Relaxed structures from a DFT study of the 180° domain wall on (11-20) in wurtzite Al0.583Mg0.208Hf0.208N

They can include metastable forms and reference structures, such as a clean host or a free molecule. Learned potentials proposed many of the starting structures, and made any amorphous part.

The alloy with the wall at one place (Al70Hf25Mg25N120), relaxed in r2SCAN+rVV10:
240
Lattice="10.0386 0 0 0 11.3435 0 0.0026 2.7708 24.642" pbc="T T T"
N 0.236 4.881 0.621
N 0.294 10.555 0.686
N 2.861 2.965 0.822
Al 9.781 3.028 0.814
Mg 2.422 4.885 0.835
N 2.843 8.792 0.839
Al 9.945 8.775 0.761
Hf 7.483 10.728 0.845
Mg 4.889 3.087 0.872
Al 7.209 4.858 0.88
N 5.322 5.118 0.876
Al 4.751 8.75 0.903
Al 2.248 10.642 0.869
N 7.797 3.134 1.003
N 7.952 8.714 0.983
N 5.393 10.54 1.048
N 0.386 7.822 2.289
Mg 9.974 0.431 2.38
Al 2.263 2.223 2.389
N 0.424 2.35 2.385
Hf 9.983 5.782 2.385
N 5.252 7.733 2.393
Al 2.348 7.8 2.399
N 2.798 11.597 2.436
Al 4.728 0.317 2.523
N 7.889 0.463 2.497
N 7.892 5.77 2.471
Al 4.689 5.852 2.471
N 5.379 2.047 2.591
Al 7.254 2.266 2.566
N 2.773 5.981 2.616
Hf 7.249 7.689 2.598
N 5.379 4.881 3.92
N 2.541 8.823 4.026
Al 2.234 10.764 4.019
N 2.868 3.087 4.084
Al 4.788 3.071 4.052
Al 7.242 4.874 4.107
Mg 4.713 8.834 4.091
N 0.336 10.683 4.082
Hf 7.357 10.742 4.142
N 5.329 10.789 4.095
N 7.763 3.093 4.208
Mg 9.853 3.067 4.169
Al 2.308 4.908 4.166
N 0.423 5.078 4.206
Hf 0.047 8.742 4.153
N 7.929 8.717 4.253
N 7.88 6.01 5.596
N 2.877 11.673 5.575
Al 4.794 11.712 5.649
Al 2.291 2.228 5.711
N 5.306 2.193 5.733
Mg 4.876 5.789 5.686
N 5.278 7.781 5.699
Mg 9.827 11.703 5.743
Al 7.231 2.186 5.753
N 2.785 5.703 5.815
Al 9.847 5.889 5.76
Hf 2.552 7.691 5.817
Al 7.151 7.794 5.82
N 0.476 2.191 5.893
N 0.412 7.73 5.942
N 7.748 11.688 5.855
N 5.294 10.746 7.217
N 7.948 2.961 7.346
Al 4.745 3.146 7.275
Al 9.863 3.092 7.323
N 0.227 4.913 7.293
Al 7.22 10.628 7.324
Hf 2.364 10.659 7.312
N 2.849 3.1 7.41
N 5.455 4.833 7.377
Al 2.177 4.926 7.436
Hf 7.435 4.987 7.391
N 7.815 8.77 7.386
N 0.321 10.516 7.371
N 2.849 8.709 7.547
Mg 4.937 8.708 7.458
Al 9.768 8.68 7.487
N 5.427 2.248 8.858
Al 7.321 2.189 8.903
N 7.64 11.625 8.935
N 0.333 2.231 9.038
Al 2.232 2.252 8.989
N 2.662 5.887 9.006
Mg 4.795 6.007 9.005
Hf 4.924 11.608 9.005
Hf 9.731 11.598 8.972
N 2.845 11.78 8.954
N 7.785 6.018 9.092
Mg 9.898 5.971 9.053
Al 2.244 7.748 9.123
Al 7.277 7.843 9.13
N 0.372 7.954 9.057
N 5.45 7.946 9.204
N 7.86 3.172 10.465
Hf 4.792 3.159 10.59
Al 9.814 3.234 10.585
N 0.296 10.568 10.583
Mg 2.419 10.552 10.638
N 2.73 3.134 10.651
N 0.333 4.913 10.669
N 5.435 4.97 10.707
Al 2.158 5.058 10.665
Al 7.307 5.116 10.661
N 2.885 8.562 10.689
N 7.963 8.615 10.684
Al 4.759 8.698 10.722
Al 9.816 8.669 10.675
Mg 7.253 10.49 10.726
N 5.134 10.629 10.794
N 5.418 2.016 12.238
Al 2.242 7.732 12.239
Al 7.307 7.788 12.238
Hf 7.503 2.196 12.253
N 0.176 2.299 12.324
Al 2.157 2.303 12.291
N 2.697 5.889 12.306
N 7.732 5.916 12.309
Mg 9.836 5.931 12.326
Mg 4.777 6.055 12.318
N 0.389 7.938 12.302
N 5.447 8 12.317
Al 4.679 11.593 12.305
N 7.964 11.617 12.296
Hf 9.982 11.552 12.314
N 2.714 11.836 12.303
N 2.907 8.664 13.81
N 7.913 8.733 13.794
Al 4.859 8.787 13.842
N 2.81 3.122 13.88
Al 2.18 4.961 13.872
Al 7.262 5.048 13.858
Al 9.853 8.743 13.854
Mg 7.27 10.646 13.925
Hf 4.879 3.121 13.952
N 0.327 4.891 13.99
N 5.358 5.029 14.037
N 0.43 10.512 13.963
Hf 2.527 10.716 14.02
N 5.024 10.731 13.971
N 7.705 3.174 14.057
Al 9.764 3.219 14.051
N 7.378 5.913 15.537
N 5.042 7.798 15.506
N 2.555 5.793 15.594
Al 5.368 5.944 15.637
Hf 2.93 7.745 15.631
Hf 7.859 7.898 15.615
N 9.94 7.931 15.631
Al 7.921 2.103 15.709
Al 2.851 2.215 15.678
N 4.843 2.151 15.724
N 9.782 2.291 15.684
Mg 0.394 5.92 15.677
Al 5.403 11.644 15.664
Mg 0.299 11.663 15.685
N 7.345 11.664 15.714
N 2.375 11.8 15.679
N 2.29 3.222 17.116
Al 0.431 3.165 17.216
N 4.93 4.987 17.245
Hf 7.872 4.953 17.245
N 4.891 10.723 17.155
Al 7.926 10.697 17.242
N 7.308 2.987 17.287
Al 5.39 3.114 17.265
Al 2.945 4.962 17.258
Al 0.378 8.734 17.303
N 2.257 8.666 17.33
Mg 5.408 8.784 17.317
Mg 2.863 10.635 17.266
N 9.867 4.965 17.412
N 7.487 8.874 17.408
N 9.849 10.565 17.367
N 4.876 2.258 18.768
N 7.261 6.077 18.838
N 7.392 11.664 18.816
Al 7.938 2.147 18.887
N 9.877 2.237 18.855
Mg 2.85 2.301 18.872
Al 0.463 5.906 18.941
N 2.365 5.905 18.886
Al 5.3 5.989 18.888
N 4.731 7.716 18.86
Al 2.899 7.771 18.874
Al 7.982 7.844 18.917
N 9.885 7.765 18.92
Hf 5.188 11.655 18.881
Hf 0.487 11.615 18.959
N 2.511 11.557 19.087
N 9.816 4.962 20.438
N 2.302 8.76 20.428
N 7.462 2.946 20.517
Mg 5.326 3.095 20.535
Al 0.428 3.166 20.512
N 2.26 3.265 20.519
Al 2.953 4.97 20.54
Hf 7.8 4.976 20.534
N 4.908 5.125 20.513
Mg 5.384 8.591 20.545
Al 0.388 8.683 20.531
Hf 7.815 10.582 20.504
N 7.487 8.603 20.579
Al 2.954 10.566 20.629
N 4.893 10.592 20.671
N 9.875 10.585 20.651
N 4.819 13.279 22.109
Mg 2.769 13.409 22.054
N 9.937 13.411 22.14
Al 7.983 13.471 22.127
N 2.427 5.786 22.2
Al 5.393 5.945 22.167
N 7.317 6.019 22.184
Al 8.031 7.731 22.201
Hf 2.825 7.764 22.195
N 9.936 7.888 22.166
N 2.323 11.383 22.213
Al 0.471 11.546 22.231
Al 5.343 11.55 22.197
N 7.306 11.64 22.168
Mg 0.358 5.816 22.271
N 4.839 7.752 22.342
N 4.886 4.925 23.619
N 7.244 2.914 23.656
Hf 5.039 2.953 23.782
Al 0.51 3.059 23.761
Al 2.908 4.922 23.835
Mg 7.801 4.91 23.841
N 7.363 8.572 23.802
Al 0.445 8.727 23.759
N 2.341 8.881 23.822
Hf 7.78 10.53 23.818
Al 2.953 10.619 23.792
N 5.004 10.606 23.847
N 9.855 10.577 23.769
N 2.551 3.029 23.919
N 9.888 4.748 23.907
Al 5.382 8.684 23.855
